Relaxed structures from a DFT study of Si on Ga's site at the threading mixed (a+c) dislocation in GaN (P63mc)

They can include metastable forms and reference structures, such as a clean host or a free molecule. Learned potentials proposed many of the starting structures, and made any amorphous part.

The defect in the dipole's cell (Ga335N336Si, charge -1), relaxed in r2SCAN:
672
Lattice="19.2073 -19.3712 2.4399 18.9034 19.3712 -3.2153 0 0 10.3674" pbc="T T T"
N 16.929 12.035 -1.864
N 21.704 9.218 -1.773
N 23.334 11.994 -1.783
N 15.406 14.967 -1.757
N 20.16 11.996 -1.748
Ga 13.657 10.204 -1.606
N 18.731 14.791 -1.638
N 21.929 14.765 -1.619
Ga 28.04 7.442 -1.491
Ga 26.446 10.158 -1.361
N 20.655 17.546 -1.398
N 17.488 17.617 -1.369
Ga 16.873 10.154 -1.292
Ga 15.307 13.05 -1.343
Ga 18.54 7.366 -1.152
Ga 24.912 7.418 -1.194
Ga 23.294 10.157 -1.173
Ga 24.935 12.912 -1.174
Ga 26.626 4.702 -1.115
Ga 21.754 7.39 -1.086
Ga 20.104 10.144 -1.149
Ga 18.559 12.922 -1.115
Ga 21.769 12.91 -1.077
Ga 17.15 15.732 -0.967
Ga 20.336 4.618 -0.921
Ga 23.515 4.641 -0.939
Ga 20.367 15.679 -0.913
Ga 28.602 2.062 -0.783
Ga 25.468 1.896 -0.7
Ga 19.122 18.467 -0.656
Ga 32.183 1.288 -0.554
Ga 19.143 1.829 -0.634
Ga 22.305 1.863 -0.643
Ga 35.38 1.043 -0.544
Ga 27.354 -0.839 -0.369
Ga 30.328 -0.571 -0.434
Ga 24.213 -0.897 -0.346
N 7.081 4.628 -0.287
N 32.573 4.793 -0.332
Ga 12.855 0.541 -0.131
Ga 34.173 3.798 -0.062
N 10.358 4.569 -0.128
N 8.848 7.367 -0.094
Ga 9.89 0.84 0.03
Ga 6.743 0.91 0.047
N 10.488 10.151 0.029
Ga 29.337 -3.604 0.06
Ga 3.582 0.919 0.074
N 12.118 7.32 0.184
Ga 16.782 -3.795 0.314
Ga 5.449 3.69 0.269
Ga 8.661 3.661 0.324
N 29.561 4.79 0.295
N 13.721 4.41 0.387
Ga 7.204 6.455 0.438
N 27.98 7.463 0.449
N 13.715 10.202 0.368
Ga 31.175 -6.316 0.541
Ga 11.932 3.578 0.545
Ga 10.429 6.412 0.612
N 15.326 7.296 0.567
N 26.405 10.177 0.583
N 15.392 13.03 0.635
N 12.199 -4.774 0.731
N 16.914 10.137 0.674
Ga 15.389 -6.584 0.838
Ga 31.199 4.083 0.761
N 26.602 4.68 0.827
N 18.564 7.338 0.812
N 24.894 7.411 0.753
Ga 12.077 9.215 0.807
N 20.116 10.135 0.809
N 23.28 10.161 0.778
N 18.588 12.925 0.847
N 24.899 12.941 0.775
N 10.638 -7.44 0.894
N 17.129 4.511 0.914
Ga 29.605 6.598 0.908
N 21.762 7.373 0.869
N 21.76 12.926 0.878
N 20.365 4.583 1.04
N 23.53 4.617 1.013
Ga 13.674 6.298 0.99
Ga 13.675 12.116 0.978
N 20.401 15.717 1.043
N 17.322 15.772 0.991
Ga 13.837 -9.268 1.087
Ga 28.015 9.267 1.074
N 7.547 -7.392 1.246
Ga 13.839 -4.06 1.189
N 28.658 1.996 1.17
Ga 15.263 9.199 1.156
Ga 12.269 -6.585 1.342
N 9.227 -4.67 1.275
N 33.569 -1.577 1.263
N 16.014 1.639 1.343
N 19.171 1.783 1.326
N 22.337 1.831 1.315
N 25.505 1.864 1.259
Ga 26.502 6.522 1.327
Ga 24.876 9.243 1.35
Ga 16.921 12 1.339
N 19.115 18.522 1.296
N 35.39 1.097 1.403
N 32.237 1.368 1.383
Ga 28.201 3.823 1.426
Ga 16.946 6.412 1.388
Ga 18.5 9.211 1.395
Ga 10.686 -9.243 1.513
N 6.165 -4.611 1.506
N 30.326 -0.55 1.485
Ga 20.185 6.455 1.542
Ga 23.37 6.474 1.522
Ga 21.712 9.224 1.457
Ga 20.158 11.976 1.477
Ga 23.342 11.986 1.45
Ga 15.692 14.836 1.526
N 11.207 -1.988 1.565
N 21.078 -0.965 1.647
N 24.24 -0.93 1.609
N 27.38 -0.87 1.582
Ga 15.608 3.515 1.574
Ga 21.945 14.743 1.614
Ga 18.799 14.752 1.6
N 8.069 -1.854 1.69
N 14.765 -1.366 1.7
N 17.901 -1.055 1.714
Ga 18.811 3.657 1.734
Ga 25.143 3.721 1.684
Ga 9.159 -6.508 1.789
Ga 33.157 -3.448 1.824
N 4.913 -1.833 1.775
N 12.837 0.568 1.798
Ga 22 3.696 1.763
Ga 20.652 17.518 1.834
Ga 10.83 -3.824 1.854
N 22.999 -3.714 1.917
N 26.175 -3.684 1.932
Ga 35.236 -0.774 1.897
N 34.146 3.889 1.87
Ga 17.511 17.557 1.86
N 19.856 -3.748 2.008
N 29.374 -3.596 2.007
Ga 32.132 -0.552 2.023
N 3.61 0.946 2.028
N 6.769 0.937 2
N 9.906 0.879 1.981
Ga 23.976 0.943 2.032
Ga 27.167 1.01 1.981
N 23.076 -14.728 2.133
N 24.783 -6.47 2.129
Ga 7.769 -3.711 2.142
Ga 17.672 0.834 2.094
Ga 20.809 0.911 2.066
Ga 30.36 1.462 2.067
N 19.914 -14.708 2.219
N 24.82 -11.982 2.238
N 23.254 -9.232 2.242
N 21.603 -6.488 2.172
N 28.006 -6.431 2.232
Ga 14.659 0.58 2.242
Ga 33.858 2.038 2.201
N 5.473 3.716 2.225
N 21.629 -11.979 2.274
N 26.464 -9.224 2.275
N 16.761 -3.881 2.251
Ga 4.637 -3.692 2.268
Ga 25.881 -1.805 2.343
Ga 29.053 -1.715 2.316
N 8.691 3.694 2.286
N 16.788 -14.647 2.427
N 20.083 -9.245 2.359
N 18.461 -6.535 2.37
Ga 19.553 -1.881 2.428
Ga 22.713 -1.842 2.362
Ga 12.883 -1.399 2.404
Ga 9.713 -1.004 2.388
N 7.223 6.475 2.397
N 18.473 -11.963 2.452
N 31.247 -6.38 2.519
Ga 16.392 -2.032 2.528
Ga 3.368 -0.921 2.513
Ga 6.534 -0.932 2.461
N 11.966 3.595 2.502
Ga 19.629 -18.442 2.575
N 16.93 -9.252 2.63
Ga 24.629 -4.595 2.629
N 31.072 3.773 2.575
N 10.463 6.424 2.578
Ga 21.486 -15.68 2.748
Ga 21.471 -4.624 2.671
Ga 27.854 -4.532 2.702
Ga 11.57 1.702 2.708
Ga 5.226 1.849 2.723
Ga 8.395 1.816 2.725
N 15.334 -11.929 2.78
Ga 23.217 -7.378 2.818
Ga 26.411 -7.35 2.839
N 15.331 -6.557 2.777
Ga 2.067 1.856 2.765
N 29.543 6.536 2.847
N 12.113 9.192 2.78
Ga 18.354 -15.651 2.882
Ga 23.22 -12.911 2.853
Ga 21.688 -10.153 2.934
Ga 24.859 -10.138 2.886
Ga 20.076 -7.409 2.944
Ga 18.378 -4.681 2.852
Ga 31.198 -4.402 2.867
Ga 7.103 4.607 2.936
Ga 32.676 4.698 2.921
Ga 20.065 -12.909 2.96
Ga 28.063 -10.141 2.991
N 13.78 -9.239 3.027
Ga 29.639 -7.318 3.028
N 13.722 -3.778 3.006
N 13.737 6.299 2.969
N 27.966 9.238 3.016
N 13.715 12.08 2.965
Ga 18.546 -10.157 3.129
Ga 10.364 4.532 3.085
Ga 8.843 7.366 3.124
N 15.301 9.18 3.13
Ga 16.939 -12.876 3.209
N 12.2 -11.895 3.226
Ga 16.96 -7.436 3.24
Ga 10.471 10.174 3.238
N 12.209 -6.529 3.282
Ga 15.312 -4.718 3.33
N 26.448 6.477 3.271
N 24.85 9.226 3.297
N 16.963 11.985 3.311
N 28.106 3.728 3.366
N 16.976 6.385 3.355
Ga 12.079 7.304 3.392
N 18.524 9.195 3.358
N 21.709 9.213 3.412
N 20.173 11.985 3.436
N 23.34 11.991 3.401
Ga 15.409 -10.137 3.466
N 10.632 -9.21 3.454
N 15.543 3.522 3.511
Ga 29.7 4.741 3.545
N 20.18 6.426 3.5
N 23.338 6.441 3.473
N 15.623 14.791 3.461
Ga 13.831 -12.795 3.63
N 25.077 3.667 3.632
Ga 13.76 4.426 3.623
Ga 13.663 10.191 3.566
N 18.773 14.776 3.567
N 21.945 14.761 3.57
Ga 13.834 -7.444 3.68
N 9.104 -6.467 3.732
N 33.606 -3.263 3.702
N 18.77 3.624 3.693
N 21.951 3.652 3.717
Ga 28.039 7.443 3.693
N 10.738 -3.74 3.789
N 35.279 -0.657 3.818
Ga 15.29 7.307 3.776
Ga 26.447 10.158 3.823
N 20.664 17.54 3.791
N 17.501 17.579 3.824
Ga 12.26 -10.108 3.888
N 32.173 -0.529 3.934
N 27.105 0.95 3.944
Ga 16.889 10.124 3.895
Ga 15.349 12.943 3.876
Ga 12.35 -4.73 3.976
N 17.625 0.792 4.044
N 20.757 0.861 4.02
N 23.915 0.888 3.989
N 30.309 1.334 4.007
Ga 18.545 7.356 4.033
Ga 24.913 7.417 3.991
Ga 20.11 10.136 4.037
Ga 23.297 10.155 4.012
Ga 24.937 12.911 4.01
Ga 10.705 -7.42 4.139
N 7.714 -3.662 4.088
Ga 17.084 4.564 4.127
Ga 26.626 4.702 4.071
Ga 21.757 7.387 4.098
Ga 18.57 12.905 4.064
Ga 21.774 12.906 4.107
N 4.612 -3.651 4.219
N 14.623 0.55 4.176
N 33.867 2.125 4.153
Ga 23.517 4.639 4.246
N 22.668 -1.892 4.317
N 25.847 -1.857 4.301
N 29.025 -1.788 4.28
N 12.831 -1.326 4.34
N 9.659 -0.953 4.347
Ga 20.339 4.614 4.264
Ga 17.181 15.696 4.257
Ga 20.381 15.673 4.279
N 19.505 -1.935 4.383
Ga 33.672 -1.554 4.403
N 6.486 -0.884 4.416
Ga 28.606 2.061 4.409
N 19.652 -18.4 4.53
Ga 7.576 -7.393 4.486
Ga 9.261 -4.695 4.518
N 16.391 -2.111 4.478
N 3.338 -0.874 4.467
Ga 19.146 1.827 4.55
Ga 22.311 1.861 4.542
Ga 25.476 1.892 4.485
Ga 19.117 18.457 4.521
N 21.426 -4.663 4.623
N 24.616 -4.628 4.589
Ga 15.991 1.719 4.564
N 21.502 -15.653 4.7
Ga 6.171 -4.628 4.743
N 27.884 -4.568 4.685
Ga 30.381 -0.562 4.722
Ga 35.414 1.067 4.653
Ga 32.23 1.281 4.656
N 11.509 1.783 4.666
N 2.031 1.902 4.718
N 5.189 1.89 4.677
N 8.359 1.863 4.68
N 18.357 -15.609 4.827
N 23.226 -12.894 4.807
N 24.86 -10.135 4.843
N 23.195 -7.394 4.772
N 26.411 -7.365 4.802
N 18.303 -4.738 4.797
Ga 11.158 -2.073 4.799
Ga 24.234 -0.901 4.839
Ga 27.398 -0.849 4.822
N 20.055 -12.889 4.908
N 21.669 -10.15 4.884
N 20.029 -7.428 4.891
N 31.238 -4.447 4.94
Ga 8.042 -1.886 4.917
Ga 14.739 -1.281 4.938
Ga 17.886 -0.992 4.936
Ga 21.063 -0.927 4.874
N 7.085 4.63 4.896
N 32.571 4.795 4.856
N 28.084 -10.139 4.955
N 29.67 -7.335 5.002
Ga 4.895 -1.856 5.005
N 16.908 -12.848 5.149
N 18.508 -10.155 5.073
Ga 22.998 -3.681 5.145
Ga 12.857 0.54 5.052
Ga 34.181 3.812 5.122
N 10.358 4.569 5.055
N 8.852 7.372 5.088
N 16.89 -7.466 5.182
Ga 19.853 -3.708 5.241
Ga 26.203 -3.653 5.152
Ga 9.894 0.84 5.214
Ga 6.749 0.91 5.23
N 10.497 10.165 5.206
Ga 18.129 -17.466 5.306
N 15.195 -4.809 5.268
Ga 29.521 -3.628 5.288
Ga 3.594 0.922 5.258
Ga 23.114 -14.751 5.363
N 15.351 -10.153 5.407
Ga 21.611 -6.461 5.404
Ga 24.783 -6.442 5.355
Ga 27.999 -6.407 5.45
N 12.116 7.317 5.366
Ga 19.969 -14.738 5.456
Ga 21.662 -11.985 5.508
Ga 24.834 -11.985 5.464
Ga 23.266 -9.218 5.472
Ga 26.459 -9.207 5.498
Ga 16.787 -3.795 5.498
Ga 5.453 3.692 5.452
Ga 8.662 3.661 5.508
N 29.56 4.785 5.484
N 13.699 10.191 5.544
N 13.762 -12.833 5.569
Ga 20.113 -9.234 5.596
N 13.759 -7.478 5.62
Ga 18.487 -6.506 5.611
N 13.721 4.41 5.57
Ga 7.206 6.458 5.621
N 27.98 7.462 5.633
Ga 16.866 -14.691 5.67
Ga 18.527 -11.977 5.691
Ga 31.234 -6.283 5.7
Ga 11.933 3.577 5.728
N 12.197 -10.136 5.828
Ga 10.428 6.41 5.796
N 15.324 7.296 5.751
N 26.403 10.179 5.768
N 15.349 12.974 5.842
Ga 16.979 -9.26 5.872
N 12.201 -4.774 5.914
Ga 31.197 4.073 5.945
N 24.895 7.411 5.937
N 16.908 10.138 5.863
Ga 15.399 -11.963 6.022
Ga 15.391 -6.583 6.022
N 26.608 4.673 6.014
N 18.564 7.339 5.998
Ga 12.069 9.206 5.995
N 20.109 10.143 5.995
N 23.276 10.165 5.962
N 18.555 12.93 6.026
N 24.891 12.943 5.959
N 10.639 -7.44 6.078
Ga 33.112 -3.615 6.138
N 17.13 4.512 6.098
Ga 29.604 6.595 6.093
N 21.761 7.376 6.053
N 21.744 12.931 6.061
N 20.367 4.584 6.225
N 23.533 4.615 6.198
Ga 13.673 6.297 6.175
Ga 13.663 12.075 6.177
N 20.307 15.711 6.235
N 17.052 15.752 6.211
Ga 13.837 -9.267 6.271
N 33.571 -1.659 6.342
Ga 15.26 9.197 6.341
Ga 28.013 9.267 6.258
N 7.55 -7.393 6.43
Ga 13.841 -4.06 6.372
N 25.515 1.854 6.445
N 28.668 1.975 6.364
Ga 12.267 -11.931 6.47
Ga 12.27 -6.585 6.526
N 9.229 -4.67 6.458
N 16.015 1.639 6.527
N 19.173 1.783 6.51
N 22.342 1.83 6.5
Ga 26.503 6.519 6.51
Ga 24.873 9.244 6.533
Ga 16.901 12.009 6.539
N 19.06 18.508 6.476
N 35.391 1.051 6.607
N 32.255 1.306 6.594
Ga 28.207 3.808 6.613
Ga 16.946 6.413 6.572
Ga 18.495 9.214 6.581
Ga 21.707 9.229 6.641
Ga 23.331 11.993 6.634
Ga 15.231 14.861 6.564
Ga 10.686 -9.242 6.697
N 6.171 -4.612 6.691
N 11.209 -1.989 6.749
N 30.361 -0.605 6.655
Ga 20.185 6.456 6.726
Ga 23.37 6.474 6.705
Ga 20.138 11.991 6.66
N 21.085 -0.965 6.831
N 24.257 -0.936 6.794
N 27.421 -0.905 6.776
Ga 15.608 3.515 6.757
Ga 21.89 14.749 6.796
Ga 18.651 14.759 6.774
N 8.071 -1.854 6.874
N 14.767 -1.366 6.884
N 17.905 -1.055 6.898
Ga 18.812 3.658 6.917
Ga 22.002 3.695 6.946
Ga 25.147 3.716 6.867
Ga 9.161 -6.508 6.973
Ga 10.831 -3.824 7.039
N 4.917 -1.834 6.961
Ga 35.187 -0.849 7.026
N 12.838 0.567 6.982
Ga 17.454 17.543 7.045
Ga 20.614 17.516 7.014
N 23.022 -3.714 7.1
N 26.241 -3.695 7.112
N 34.149 3.873 7.054
N 19.865 -3.747 7.191
Ga 32.178 -0.658 7.167
N 3.612 0.944 7.213
N 6.771 0.936 7.185
N 9.907 0.878 7.165
Ga 20.812 0.911 7.249
Ga 23.981 0.939 7.215
Ga 27.177 0.988 7.165
Ga 30.37 1.386 7.231
N 18.11 -17.393 7.257
N 23.081 -14.724 7.316
N 24.791 -6.47 7.311
Ga 7.772 -3.711 7.328
N 29.618 -3.715 7.316
Ga 17.674 0.834 7.278
N 19.925 -14.696 7.403
N 24.823 -11.98 7.421
N 23.257 -9.229 7.425
N 21.607 -6.486 7.355
N 28.011 -6.448 7.413
N 16.765 -3.88 7.434
Ga 14.659 0.58 7.426
Ga 33.861 2.017 7.378
N 5.473 3.713 7.409
N 21.633 -11.974 7.458
N 20.085 -9.242 7.543
N 26.465 -9.223 7.458
Ga 4.642 -3.693 7.456
Ga 22.723 -1.843 7.544
Ga 25.899 -1.815 7.525
Ga 29.112 -1.758 7.514
N 8.691 3.693 7.47
N 16.797 -14.635 7.613
N 18.476 -11.957 7.636
N 18.463 -6.534 7.553
Ga 19.557 -1.881 7.611
Ga 12.884 -1.399 7.588
Ga 9.714 -1.005 7.572
Ga 6.535 -0.933 7.646
N 7.219 6.468 7.579
N 31.235 -6.302 7.698
Ga 16.395 -2.032 7.711
Ga 3.369 -0.923 7.698
N 11.967 3.594 7.686
Ga 19.647 -18.433 7.756
N 16.93 -9.249 7.814
Ga 24.658 -4.596 7.808
N 31.082 3.768 7.76
N 10.462 6.422 7.762
Ga 21.492 -15.676 7.932
Ga 21.483 -4.622 7.853
Ga 27.907 -4.563 7.902
Ga 11.571 1.701 7.892
Ga 5.226 1.847 7.907
Ga 8.396 1.815 7.909
Ga 2.066 1.851 7.948
Ga 23.223 -12.909 8.037
N 15.333 -11.927 7.964
Ga 23.22 -7.375 8.002
Ga 26.409 -7.353 8.029
N 15.331 -6.556 7.961
Ga 18.382 -4.679 8.035
N 32.749 -3.907 8.038
N 29.544 6.534 8.031
N 12.109 9.19 7.968
Ga 18.367 -15.635 8.068
Ga 20.069 -12.902 8.144
Ga 21.69 -10.149 8.118
Ga 24.861 -10.137 8.07
Ga 20.078 -7.406 8.128
Ga 7.101 4.603 8.119
Ga 32.681 4.695 8.099
N 13.683 12.095 8.147
Ga 28.067 -10.136 8.172
N 13.779 -9.237 8.211
Ga 29.627 -7.317 8.221
N 13.721 -3.777 8.19
N 13.738 6.3 8.153
N 27.965 9.237 8.199
Ga 18.547 -10.153 8.313
Si 31.171 -4.59 8.282
Ga 10.365 4.53 8.269
Ga 8.837 7.356 8.307
N 15.294 9.192 8.314
Ga 16.941 -12.868 8.393
N 12.198 -11.894 8.41
Ga 16.961 -7.434 8.423
Ga 10.452 10.151 8.427
N 12.207 -6.528 8.466
Ga 15.313 -4.717 8.513
N 16.974 6.39 8.538
N 26.448 6.477 8.454
N 18.511 9.212 8.543
N 24.848 9.227 8.48
Ga 15.408 -10.135 8.65
N 10.63 -9.209 8.638
N 28.108 3.726 8.551
Ga 12.079 7.304 8.578
N 15.543 3.524 8.695
Ga 29.706 4.737 8.725
N 20.175 6.433 8.684
N 23.336 6.444 8.656
Ga 13.828 -12.793 8.814
N 25.076 3.668 8.814
Ga 13.761 4.427 8.808
Ga 13.833 -7.442 8.864
N 9.1 -6.466 8.916
N 18.768 3.626 8.876
N 21.948 3.654 8.9
N 10.733 -3.74 8.974
N 35.156 -0.755 8.993
Ga 15.289 7.314 8.96
Ga 12.258 -10.107 9.072
N 32.11 -0.6 9.109
N 27.093 0.952 9.124
Ga 12.347 -4.728 9.16
N 17.622 0.793 9.227
N 20.752 0.862 9.203
N 23.908 0.891 9.171
N 30.293 1.301 9.171
Ga 10.702 -7.419 9.323
N 7.7 -3.662 9.273
N 33.842 2.101 9.328
Ga 17.083 4.567 9.31
N 4.577 -3.653 9.407
N 14.621 0.551 9.36
N 22.653 -1.893 9.498
N 25.814 -1.859 9.478
N 28.973 -1.789 9.454
N 12.828 -1.325 9.523
N 9.653 -0.953 9.531
N 19.497 -1.935 9.565
N 6.473 -0.886 9.601
N 19.655 -18.41 9.713
Ga 7.57 -7.39 9.67
Ga 9.253 -4.693 9.702
N 16.387 -2.111 9.662
N 3.311 -0.879 9.652
Ga 15.989 1.72 9.747
N 21.408 -4.667 9.804
N 24.569 -4.636 9.762
N 27.748 -4.589 9.843
Ga 33.572 -1.462 9.764
N 11.506 1.783 9.849
N 21.501 -15.657 9.885
N 30.795 -4.674 9.925
Ga 6.15 -4.625 9.926
N 2.015 1.894 9.902
N 5.18 1.887 9.861
N 8.354 1.862 9.864
N 18.356 -15.623 10.015
N 23.223 -12.898 9.99
N 24.853 -10.142 10.027
N 23.185 -7.399 9.955
N 26.391 -7.378 9.988
N 18.295 -4.739 9.98
Ga 11.154 -2.073 9.982
N 20.053 -12.894 10.092
N 21.666 -10.154 10.067
N 28.071 -10.157 10.134
N 20.024 -7.431 10.075
Ga 8.034 -1.886 10.101
Ga 14.736 -1.281 10.121
Ga 17.881 -0.991 10.12
Ga 21.054 -0.925 10.057
N 29.626 -7.388 10.184
Ga 4.877 -1.856 10.189
N 16.907 -12.853 10.334
N 18.506 -10.158 10.257
Ga 22.973 -3.682 10.328
Ga 26.134 -3.655 10.337
N 16.888 -7.467 10.366
Ga 19.843 -3.708 10.425
Ga 18.126 -17.486 10.483
Ga 23.112 -14.754 10.546
Ga 24.77 -6.445 10.539
N 15.191 -4.809 10.451
Ga 19.966 -14.745 10.639
Ga 24.831 -11.989 10.648
N 15.351 -10.154 10.591
Ga 21.604 -6.463 10.588
Ga 27.978 -6.41 10.631
Ga 21.66 -11.989 10.692
Ga 23.262 -9.222 10.656
Ga 26.453 -9.215 10.681
N 13.764 -12.834 10.752
Ga 20.111 -9.236 10.78
N 13.758 -7.479 10.804
Ga 18.484 -6.506 10.794
Ga 16.866 -14.699 10.852
Ga 18.526 -11.98 10.875
N 12.197 -10.137 11.012
Ga 16.978 -9.261 11.056
Ga 15.401 -11.964 11.206
Ga 12.269 -11.933 11.653
N 18.081 -17.424 12.435
